Relaxed structures: Fm-3m CaTe(100) on I4/mcm SrS2(112)

8 cells of CaTe(100) on 3 of SrS2(112), with [011] along [1-10]; the film is strained by −3.9% and −4.0% in the plane and +1.4% along its normal. The learned potential PET-MAD placed the film on the substrate, for up to three pairs of terminations. DFT then relaxed up to 6 Å on each side of the interface, with the rest of the substrate held and the rest of the film rigid, and the same atoms of each slab alone.

The interface (48 Ca, 84 S, 42 Sr and 48 Te atoms), relaxed in r2SCAN+rVV10:
222
Lattice="0 8.6307 0 -17.285 0 0 0 0 51.2" pbc="T T F"
S -12.641 6.473 6.855
S -6.879 6.473 6.855
S -1.118 6.473 6.855
S -13.584 1.102 7.578
S -7.822 1.102 7.578
S -2.06 1.102 7.578
S -13.579 3.219 7.578
S -7.817 3.219 7.578
S -2.055 3.219 7.578
Sr -16.5 4.351 7.672
Sr -10.738 4.351 7.672
Sr -4.976 4.351 7.672
Sr -16.504 8.599 7.673
Sr -10.742 8.599 7.673
Sr -4.98 8.599 7.673
S -14.245 6.478 8.219
S -8.483 6.478 8.219
S -2.721 6.478 8.219
S -16.026 2.158 9.751
S -10.265 2.158 9.751
S -4.503 2.158 9.751
Sr -13.9 0.006 10.435
Sr -8.138 0.006 10.435
Sr -2.377 0.006 10.435
Sr -13.903 4.313 10.434
Sr -8.141 4.313 10.434
Sr -2.379 4.313 10.434
S -16.773 5.419 10.458
S -11.011 5.419 10.458
S -5.25 5.419 10.458
S -16.768 7.526 10.457
S -11.007 7.526 10.457
S -5.245 7.526 10.457
S -11.835 2.159 11.164
S -6.074 2.159 11.164
S -0.312 2.159 11.164
S -13.476 6.473 12.612
S -7.715 6.473 12.612
S -1.953 6.473 12.612
Sr -17.145 0 13.308
Sr -11.383 0 13.308
Sr -5.621 0 13.308
S -14.264 1.106 13.308
S -8.502 1.106 13.308
S -2.74 1.106 13.308
S -14.264 3.209 13.308
S -8.502 3.209 13.308
S -2.74 3.209 13.308
Sr -17.145 4.315 13.308
Sr -11.383 4.315 13.308
Sr -5.621 4.315 13.308
S -15.051 6.473 14.005
S -9.29 6.473 14.005
S -3.528 6.473 14.005
S -16.709 2.158 15.471
S -10.947 2.158 15.471
S -5.185 2.158 15.471
Sr -14.615 0 16.168
Sr -8.854 0 16.168
Sr -3.092 0 16.168
Sr -14.615 4.315 16.168
Sr -8.854 4.315 16.168
Sr -3.092 4.315 16.168
S -11.734 5.422 16.168
S -5.973 5.422 16.168
S -0.211 5.422 16.168
S -11.734 7.524 16.168
S -5.973 7.524 16.168
S -0.211 7.524 16.168
S -12.522 2.158 16.864
S -6.76 2.158 16.864
S -0.998 2.158 16.864
S -14.179 6.473 18.33
S -8.417 6.473 18.33
S -2.656 6.473 18.33
Sr -12.086 0 19.027
Sr -6.324 0 19.027
Sr -0.562 0 19.027
S -14.966 1.106 19.027
S -9.205 1.106 19.027
S -3.443 1.106 19.027
S -14.966 3.209 19.027
S -9.205 3.209 19.027
S -3.443 3.209 19.027
Sr -12.086 4.315 19.027
Sr -6.324 4.315 19.027
Sr -0.562 4.315 19.027
S -15.754 6.473 19.724
S -9.992 6.473 19.724
S -4.231 6.473 19.724
S -11.633 2.157 21.222
S -5.885 2.157 21.182
S -0.138 2.157 21.193
S -6.667 5.418 21.811
S -6.667 7.527 21.81
Sr -9.562 0.01 21.868
Sr -15.311 4.319 21.925
Sr -9.562 4.304 21.867
Sr -3.786 4.325 21.859
S -0.909 5.417 21.864
S -0.909 7.529 21.864
Sr -15.312 8.627 21.926
Sr -3.788 8.62 21.86
S -12.446 5.415 21.977
S -12.445 7.532 21.976
S -7.468 2.157 22.577
S -1.726 2.158 22.584
S -13.174 2.159 22.671
S -9.059 6.471 23.901
S -3.324 6.471 23.988
S -14.95 6.472 24.324
Sr -6.995 4.358 24.624
Sr -6.997 8.583 24.625
Sr -1.275 0.027 24.709
S -15.705 1.099 24.66
S -4.254 1.101 24.709
S -15.699 3.216 24.658
S -4.25 3.213 24.707
Sr -1.271 4.287 24.709
S -9.873 1.097 24.776
S -9.87 3.218 24.774
Sr -12.736 4.333 24.838
Sr -12.74 8.614 24.838
S -5.006 6.472 25.244
S -16.778 6.474 25.37
S -10.564 6.476 25.375
Ca -4.628 2.158 27.411
Ca -9.31 2.158 27.457
Te -6.992 0.052 27.925
Te -6.992 4.264 27.924
Te -2.453 4.32 27.982
Ca -9.232 6.474 27.969
Ca -4.731 6.474 28.023
Te -2.453 8.627 27.982
Te -11.415 0.021 28.166
Te -11.414 4.295 28.166
Ca -0.266 6.473 28.217
Te -15.506 0.027 28.319
Te -15.506 4.289 28.318
Ca -0.342 2.158 28.474
Ca -13.468 2.158 28.623
Ca -13.478 6.473 28.563
Te -4.762 2.158 31.245
Ca -6.938 0.036 31.259
Ca -2.636 0.001 31.331
Te -9.096 2.158 31.311
Ca -6.938 4.28 31.259
Ca -2.636 4.315 31.33
Te -9.077 6.473 31.271
Te -4.791 6.473 31.27
Ca -11.214 0.012 31.415
Ca -11.214 4.304 31.415
Te -0.472 6.473 31.419
Te -0.466 2.158 31.507
Ca -15.582 4.33 31.477
Ca -15.582 8.617 31.477
Te -13.406 2.158 31.595
Te -13.386 6.473 31.562
Te -15.574 0 34.62
Te -11.253 0 34.62
Te -6.932 0 34.62
Te -2.61 0 34.62
Ca -13.414 2.158 34.62
Ca -9.092 2.158 34.62
Ca -4.771 2.158 34.62
Ca -0.45 2.158 34.62
Te -15.574 4.316 34.62
Te -11.253 4.316 34.62
Te -6.932 4.316 34.62
Te -2.61 4.316 34.62
Ca -13.414 6.473 34.62
Ca -9.092 6.473 34.62
Ca -4.771 6.473 34.62
Ca -0.45 6.473 34.62
Ca -15.574 0 37.844
Ca -11.253 0 37.844
Ca -6.932 0 37.844
Ca -2.61 0 37.844
Te -13.414 2.158 37.844
Te -9.092 2.158 37.844
Te -4.771 2.158 37.844
Te -0.45 2.158 37.844
Ca -15.574 4.316 37.844
Ca -11.253 4.316 37.844
Ca -6.932 4.316 37.844
Ca -2.61 4.316 37.844
Te -13.414 6.473 37.844
Te -9.092 6.473 37.844
Te -4.771 6.473 37.844
Te -0.45 6.473 37.844
Te -15.574 -0.001 41.026
Te -11.252 -0.001 41.026
Te -6.931 -0.001 41.026
Te -2.61 -0.001 41.026
Te -15.574 4.315 41.026
Te -11.252 4.315 41.026
Te -6.931 4.315 41.026
Te -2.61 4.315 41.026
Ca -13.414 2.157 41.098
Ca -9.092 2.157 41.098
Ca -4.771 2.157 41.098
Ca -0.45 2.157 41.098
Ca -13.414 6.472 41.098
Ca -9.092 6.472 41.098
Ca -4.771 6.472 41.098
Ca -0.45 6.472 41.098
Ca -15.577 0 44.145
Ca -11.256 0 44.145
Ca -6.934 0 44.145
Ca -2.613 0 44.145
Ca -15.577 4.315 44.145
Ca -11.256 4.315 44.145
Ca -6.934 4.315 44.145
Ca -2.613 4.315 44.145
Te -13.417 2.158 44.344
Te -9.096 2.158 44.344
Te -4.775 2.158 44.344
Te -0.453 2.158 44.344
Te -13.417 6.473 44.344
Te -9.096 6.473 44.344
Te -4.775 6.473 44.344
Te -0.453 6.473 44.344

The strained slab of Fm-3m CaTe(100) alone (48 Ca and 48 Te atoms), relaxed in r2SCAN+rVV10:
96
Lattice="0 8.6307 0 -17.285 0 0 0 0 30.24" pbc="T T F"
Te -15.572 0.002 7.008
Te -11.251 0.002 7.008
Te -6.93 0.002 7.008
Te -2.609 0.002 7.008
Te -15.572 4.317 7.008
Te -11.251 4.317 7.008
Te -6.93 4.317 7.008
Te -2.609 4.317 7.008
Ca -13.412 2.159 7.207
Ca -9.09 2.159 7.207
Ca -4.769 2.159 7.207
Ca -0.448 2.159 7.207
Ca -13.412 6.475 7.207
Ca -9.09 6.475 7.207
Ca -4.769 6.475 7.207
Ca -0.448 6.475 7.207
Ca -15.574 0.001 10.255
Ca -11.253 0.001 10.255
Ca -6.931 0.001 10.255
Ca -2.61 0.001 10.255
Te -13.414 2.159 10.325
Te -9.092 2.159 10.325
Te -4.771 2.159 10.325
Te -0.45 2.159 10.325
Ca -15.574 4.317 10.255
Ca -11.253 4.317 10.255
Ca -6.931 4.317 10.255
Ca -2.61 4.317 10.255
Te -13.414 6.475 10.325
Te -9.092 6.475 10.325
Te -4.771 6.475 10.325
Te -0.45 6.475 10.325
Te -15.574 0.002 13.509
Te -11.252 0.002 13.509
Te -6.931 0.002 13.509
Te -2.61 0.002 13.509
Ca -13.413 2.16 13.509
Ca -9.092 2.16 13.509
Ca -4.771 2.16 13.509
Ca -0.449 2.16 13.509
Te -15.574 4.317 13.509
Te -11.252 4.317 13.509
Te -6.931 4.317 13.509
Te -2.61 4.317 13.509
Ca -13.413 6.475 13.509
Ca -9.092 6.475 13.509
Ca -4.771 6.475 13.509
Ca -0.449 6.475 13.509
Ca -15.574 0.002 16.732
Ca -11.252 0.002 16.732
Ca -6.931 0.002 16.732
Ca -2.61 0.002 16.732
Te -13.413 2.16 16.732
Te -9.092 2.16 16.732
Te -4.771 2.16 16.732
Te -0.449 2.16 16.732
Ca -15.574 4.317 16.732
Ca -11.252 4.317 16.732
Ca -6.931 4.317 16.732
Ca -2.61 4.317 16.732
Te -13.413 6.475 16.732
Te -9.092 6.475 16.732
Te -4.771 6.475 16.732
Te -0.449 6.475 16.732
Te -15.573 0.001 19.915
Te -11.252 0.001 19.915
Te -6.931 0.001 19.915
Te -2.61 0.001 19.915
Te -15.573 4.316 19.915
Te -11.252 4.316 19.915
Te -6.931 4.316 19.915
Te -2.61 4.316 19.915
Ca -13.413 2.158 19.986
Ca -9.092 2.158 19.986
Ca -4.771 2.158 19.986
Ca -0.45 2.158 19.986
Ca -13.413 6.474 19.986
Ca -9.092 6.474 19.986
Ca -4.771 6.474 19.986
Ca -0.45 6.474 19.986
Ca -15.577 0.002 23.034
Ca -11.255 0.002 23.034
Ca -6.934 0.002 23.034
Ca -2.613 0.002 23.034
Ca -15.577 4.317 23.034
Ca -11.255 4.317 23.034
Ca -6.934 4.317 23.034
Ca -2.613 4.317 23.034
Te -13.417 2.159 23.232
Te -9.096 2.159 23.232
Te -4.774 2.159 23.232
Te -0.453 2.159 23.232
Te -13.417 6.475 23.232
Te -9.096 6.475 23.232
Te -4.774 6.475 23.232
Te -0.453 6.475 23.232
